Relaxed structures from a DFT study of CH3C(CH2)(CH3)N adsorbed on Mo(321)

They can include metastable forms and reference structures, such as a clean host or a free molecule. Learned potentials proposed many of the starting structures, and made any amorphous part.

A slab (C4H8Mo66N), relaxed in rev-vdW-DF2 with the first 30 atoms held:
79
Lattice="9.9571 0 0 -1.9914 11.1768 0 0 0 25" pbc="T T F"
Mo 0 0 6
Mo 7.966 1.863 6
Mo 5.974 3.726 6
Mo 3.983 5.588 6
Mo 1.991 7.451 6
Mo 0 9.314 6
Mo 2.987 0.532 6.841
Mo 0.996 2.395 6.841
Mo 8.961 4.258 6.841
Mo 6.97 6.121 6.841
Mo 4.978 7.983 6.841
Mo 2.987 9.846 6.841
Mo 5.974 1.065 7.683
Mo 3.983 2.927 7.683
Mo 1.991 4.79 7.683
Mo 0 6.653 7.683
Mo 7.966 8.516 7.683
Mo 5.974 10.379 7.683
Mo 8.961 1.597 8.525
Mo 6.97 3.46 8.525
Mo 4.978 5.322 8.525
Mo 2.987 7.185 8.525
Mo 0.996 9.048 8.525
Mo -0.996 10.911 8.525
Mo 3.983 0.266 9.366
Mo 1.991 2.129 9.366
Mo 0 3.992 9.366
Mo 7.966 5.854 9.366
Mo 5.974 7.717 9.366
Mo 3.983 9.58 9.366
Mo 6.976 0.796 10.216
Mo 4.991 2.65 10.198
Mo 3.004 4.522 10.223
Mo 1.018 6.386 10.209
Mo -0.978 8.248 10.212
Mo 6.993 10.106 10.207
Mo 0.033 1.317 11.077
Mo 8.001 3.164 11.092
Mo 6.007 5.02 11.074
Mo 4.022 6.89 11.066
Mo 2.031 8.759 11.072
Mo 0.04 10.628 11.07
Mo 3.017 1.859 11.868
Mo 1.046 3.71 11.884
Mo -0.957 5.552 11.917
Mo 7.013 7.442 11.894
Mo 5.016 9.277 11.894
Mo 3.011 11.162 11.904
Mo 7.998 0.443 12.749
Mo 5.981 2.384 12.811
Mo 3.996 4.229 12.756
Mo 2.007 6.105 12.78
Mo 0.033 7.967 12.757
Mo 8.005 9.836 12.773
Mo 0.979 1.105 13.484
Mo 6.945 4.876 13.546
Mo 4.957 6.668 13.476
Mo 2.963 8.545 13.487
Mo 0.993 10.431 13.489
Mo 8.872 2.911 13.575
Mo 1.96 3.416 14.196
Mo -0.009 5.302 14.212
Mo 7.962 7.199 14.22
Mo 5.955 9.006 14.239
Mo 4.02 10.854 14.238
Mo 4.003 1.537 14.313
N 7.015 3.037 14.53
C 5.651 1.4 15.858
C 6.595 2.642 15.915
H 4.928 4.054 16.002
H 6.295 0.491 16.118
H 8.419 1.504 16.285
C 5.849 3.818 16.559
H 6.486 4.719 16.563
H 4.963 1.408 16.732
C 7.849 2.329 16.743
H 8.505 3.213 16.799
H 5.583 3.577 17.6
H 7.571 2.036 17.768

A slab (C4H8Mo66N), relaxed in rev-vdW-DF2 with the first 30 atoms held:
79
Lattice="9.9571 0 0 -1.9914 11.1768 0 0 0 25" pbc="T T F"
Mo 0 0 6
Mo 7.966 1.863 6
Mo 5.974 3.726 6
Mo 3.983 5.588 6
Mo 1.991 7.451 6
Mo 0 9.314 6
Mo 2.987 0.532 6.841
Mo 0.996 2.395 6.841
Mo 8.961 4.258 6.841
Mo 6.97 6.121 6.841
Mo 4.978 7.983 6.841
Mo 2.987 9.846 6.841
Mo 5.974 1.065 7.683
Mo 3.983 2.927 7.683
Mo 1.991 4.79 7.683
Mo 0 6.653 7.683
Mo 7.966 8.516 7.683
Mo 5.974 10.379 7.683
Mo 8.961 1.597 8.525
Mo 6.97 3.46 8.525
Mo 4.978 5.322 8.525
Mo 2.987 7.185 8.525
Mo 0.996 9.048 8.525
Mo -0.996 10.911 8.525
Mo 3.983 0.266 9.366
Mo 1.991 2.129 9.366
Mo 0 3.992 9.366
Mo 7.966 5.854 9.366
Mo 5.974 7.717 9.366
Mo 3.983 9.58 9.366
Mo 6.985 0.796 10.237
Mo 4.989 2.657 10.189
Mo 3.01 4.516 10.219
Mo 1.016 6.387 10.208
Mo -0.98 8.243 10.214
Mo 6.986 10.11 10.221
Mo 0.026 1.323 11.08
Mo 8.005 3.165 11.075
Mo 6.01 5.023 11.08
Mo 4.018 6.891 11.068
Mo 2.026 8.757 11.072
Mo 0.029 10.623 11.063
Mo 3.007 1.857 11.872
Mo 1.069 3.735 11.876
Mo -0.957 5.557 11.91
Mo 7.005 7.433 11.905
Mo 5.014 9.283 11.903
Mo 3.01 11.166 11.906
Mo 7.993 0.49 12.817
Mo 5.977 2.387 12.787
Mo 4.025 4.216 12.784
Mo 2.018 6.104 12.772
Mo 0.018 7.964 12.754
Mo 7.98 9.845 12.784
Mo 0.998 1.109 13.464
Mo 8.921 2.94 13.536
Mo 6.931 4.893 13.522
Mo 4.94 6.678 13.487
Mo 2.945 8.545 13.498
Mo 0.972 10.396 13.482
Mo 1.978 3.417 14.226
Mo -0.02 5.277 14.216
Mo 7.955 7.178 14.22
Mo 5.923 8.995 14.232
Mo 3.933 10.911 14.24
Mo 3.894 1.542 14.306
N 7.322 1.946 14.386
H 6.07 3.916 15.725
C 6.93 1.914 15.848
C 5.566 1.173 15.957
H 4.769 1.926 16.236
H 8.125 0.148 16.328
H 7.773 3.875 16.328
C 6.801 3.356 16.351
H 8.993 1.692 16.509
C 8.019 1.197 16.655
H 5.537 0.466 16.806
H 6.417 3.376 17.383
H 7.769 1.208 17.727

A slab (C4H8Mo66N), relaxed in rev-vdW-DF2 with the first 30 atoms held:
79
Lattice="9.9571 0 0 -1.9914 11.1768 0 0 0 25" pbc="T T F"
Mo 0 0 6
Mo 7.966 1.863 6
Mo 5.974 3.726 6
Mo 3.983 5.588 6
Mo 1.991 7.451 6
Mo 0 9.314 6
Mo 2.987 0.532 6.841
Mo 0.996 2.395 6.841
Mo 8.961 4.258 6.841
Mo 6.97 6.121 6.841
Mo 4.978 7.983 6.841
Mo 2.987 9.846 6.841
Mo 5.974 1.065 7.683
Mo 3.983 2.927 7.683
Mo 1.991 4.79 7.683
Mo 0 6.653 7.683
Mo 7.966 8.516 7.683
Mo 5.974 10.379 7.683
Mo 8.961 1.597 8.525
Mo 6.97 3.46 8.525
Mo 4.978 5.322 8.525
Mo 2.987 7.185 8.525
Mo 0.996 9.048 8.525
Mo -0.996 10.911 8.525
Mo 3.983 0.266 9.366
Mo 1.991 2.129 9.366
Mo 0 3.992 9.366
Mo 7.966 5.854 9.366
Mo 5.974 7.717 9.366
Mo 3.983 9.58 9.366
Mo 6.998 0.793 10.21
Mo 5.001 2.657 10.211
Mo 3.01 4.512 10.207
Mo 1.004 6.39 10.214
Mo -0.969 8.242 10.215
Mo 6.995 10.112 10.221
Mo 0.045 1.301 11.065
Mo 8.014 3.169 11.073
Mo 6.019 5.039 11.071
Mo 4.019 6.9 11.06
Mo 2.025 8.762 11.082
Mo 0.04 10.609 11.072
Mo 3.023 1.828 11.9
Mo 1.036 3.691 11.899
Mo -0.965 5.578 11.927
Mo 6.989 7.456 11.882
Mo 5.014 9.3 11.901
Mo 3.026 11.156 11.91
Mo 2.055 6.074 12.726
Mo 7.994 0.543 12.778
Mo 6.005 2.392 12.752
Mo 4.016 4.236 12.772
Mo 0.021 7.974 12.814
Mo 7.994 9.835 12.762
Mo 0.988 1.07 13.478
Mo 8.954 2.924 13.492
Mo 6.958 4.82 13.485
Mo 4.922 6.667 13.485
Mo 2.962 8.508 13.523
Mo 1.036 10.374 13.596
Mo 3.997 1.579 14.207
Mo 1.959 3.45 14.23
Mo 0.063 5.339 14.216
Mo 5.928 9.037 14.224
Mo 4.008 10.951 14.217
Mo 7.782 7.227 14.264
N -0.234 7.275 14.88
C 1.48 8.997 15.381
H 2.473 8.437 15.51
C 0.401 8.055 15.971
H -1.105 9.636 16.001
H 1.641 9.842 16.084
H 1.789 6.45 16.468
C -0.67 8.89 16.686
C 1.03 7.072 16.972
H 8.479 8.238 17.063
H 0.26 6.41 17.402
H -0.235 9.42 17.548
H 1.519 7.616 17.795

A slab (C4H8Mo66N), relaxed in rev-vdW-DF2 with the first 30 atoms held:
79
Lattice="9.9571 0 0 -1.9914 11.1768 0 0 0 25" pbc="T T F"
Mo 0 0 6
Mo 7.966 1.863 6
Mo 5.974 3.726 6
Mo 3.983 5.588 6
Mo 1.991 7.451 6
Mo 0 9.314 6
Mo 2.987 0.532 6.841
Mo 0.996 2.395 6.841
Mo 8.961 4.258 6.841
Mo 6.97 6.121 6.841
Mo 4.978 7.983 6.841
Mo 2.987 9.846 6.841
Mo 5.974 1.065 7.683
Mo 3.983 2.927 7.683
Mo 1.991 4.79 7.683
Mo 0 6.653 7.683
Mo 7.966 8.516 7.683
Mo 5.974 10.379 7.683
Mo 8.961 1.597 8.525
Mo 6.97 3.46 8.525
Mo 4.978 5.322 8.525
Mo 2.987 7.185 8.525
Mo 0.996 9.048 8.525
Mo -0.996 10.911 8.525
Mo 3.983 0.266 9.366
Mo 1.991 2.129 9.366
Mo 0 3.992 9.366
Mo 7.966 5.854 9.366
Mo 5.974 7.717 9.366
Mo 3.983 9.58 9.366
Mo 6.993 0.781 10.222
Mo 5 2.652 10.208
Mo 3.008 4.521 10.216
Mo 1.021 6.385 10.224
Mo -0.978 8.239 10.22
Mo 6.993 10.099 10.219
Mo 0.036 1.304 11.068
Mo 8.007 3.163 11.062
Mo 6.014 5.037 11.059
Mo 4.01 6.896 11.069
Mo 2.021 8.75 11.052
Mo 0.038 10.613 11.079
Mo 3.023 1.848 11.894
Mo 1.033 3.701 11.898
Mo -0.944 5.568 11.911
Mo 7.023 7.43 11.905
Mo 4.999 9.286 11.909
Mo 3.001 11.156 11.91
Mo 7.981 0.499 12.785
Mo 6.011 2.397 12.753
Mo 4.017 4.248 12.766
Mo 2.044 6.126 12.784
Mo 0.046 7.966 12.784
Mo 8.008 9.828 12.78
Mo 0.953 1.097 13.485
Mo 8.925 2.929 13.489
Mo 6.979 4.773 13.47
Mo 5.035 6.584 13.514
Mo 0.975 10.414 13.472
Mo 2.986 8.537 13.551
Mo 3.959 1.614 14.228
Mo 1.957 3.437 14.209
Mo -0.005 5.288 14.22
Mo 7.944 7.155 14.243
Mo 5.934 8.963 14.228
Mo 3.884 11.022 14.277
N 4.085 9.233 15.226
H 4.854 6.419 15.615
C 5.462 7.363 15.794
H 2.727 7.159 16.348
C 4.492 8.427 16.412
H 6.25 7.038 16.498
H 6.154 9.751 16.946
C 3.266 7.792 17.072
H 2.576 8.573 17.428
C 5.242 9.326 17.401
H 4.602 10.164 17.715
H 3.572 7.167 17.926
H 5.541 8.754 18.293

A slab (C4H8Mo66N), relaxed in rev-vdW-DF2 with the first 30 atoms held:
79
Lattice="9.9571 0 0 -1.9914 11.1768 0 0 0 25" pbc="T T F"
Mo 0 0 6
Mo 7.966 1.863 6
Mo 5.974 3.726 6
Mo 3.983 5.588 6
Mo 1.991 7.451 6
Mo 0 9.314 6
Mo 2.987 0.532 6.841
Mo 0.996 2.395 6.841
Mo 8.961 4.258 6.841
Mo 6.97 6.121 6.841
Mo 4.978 7.983 6.841
Mo 2.987 9.846 6.841
Mo 5.974 1.065 7.683
Mo 3.983 2.927 7.683
Mo 1.991 4.79 7.683
Mo 0 6.653 7.683
Mo 7.966 8.516 7.683
Mo 5.974 10.379 7.683
Mo 8.961 1.597 8.525
Mo 6.97 3.46 8.525
Mo 4.978 5.322 8.525
Mo 2.987 7.185 8.525
Mo 0.996 9.048 8.525
Mo -0.996 10.911 8.525
Mo 3.983 0.266 9.366
Mo 1.991 2.129 9.366
Mo 0 3.992 9.366
Mo 7.966 5.854 9.366
Mo 5.974 7.717 9.366
Mo 3.983 9.58 9.366
Mo 6.992 0.791 10.209
Mo 4.995 2.668 10.233
Mo 3.002 4.516 10.2
Mo 1.02 6.375 10.225
Mo -0.97 8.239 10.214
Mo 6.991 10.104 10.212
Mo 0.042 1.301 11.063
Mo 8.006 3.185 11.066
Mo 6.006 5.029 11.088
Mo 4.013 6.896 11.07
Mo 2.034 8.751 11.064
Mo 0.041 10.612 11.073
Mo 3.026 1.842 11.907
Mo 1.032 3.711 11.9
Mo -0.957 5.576 11.903
Mo 7.011 7.425 11.909
Mo 5.015 9.302 11.901
Mo 3.016 11.15 11.91
Mo 8.007 0.536 12.773
Mo 6.072 2.347 12.771
Mo 3.982 4.268 12.796
Mo 2.035 6.1 12.784
Mo 0.035 7.998 12.792
Mo 7.99 9.83 12.755
Mo 1.002 1.062 13.488
Mo 8.966 2.959 13.464
Mo 4.971 6.772 13.542
Mo 2.972 8.53 13.496
Mo 0.946 10.356 13.5
Mo 6.854 4.799 13.574
Mo 4.027 1.628 14.19
Mo -0.047 5.303 14.216
Mo 7.947 7.161 14.217
Mo 5.967 9.116 14.228
Mo 3.937 10.879 14.228
Mo 1.856 3.447 14.25
N 5.187 3.469 14.403
C 5.845 5.529 15.478
H 4.922 6.195 15.553
C 5.374 4.08 15.771
H 3.271 4.63 15.942
H 7.399 3.327 16.099
H 6.504 5.925 16.273
C 4.037 4.071 16.524
C 6.409 3.294 16.583
H 6.108 2.237 16.664
H 3.686 3.039 16.714
H 4.134 4.58 17.496
H 6.498 3.716 17.596
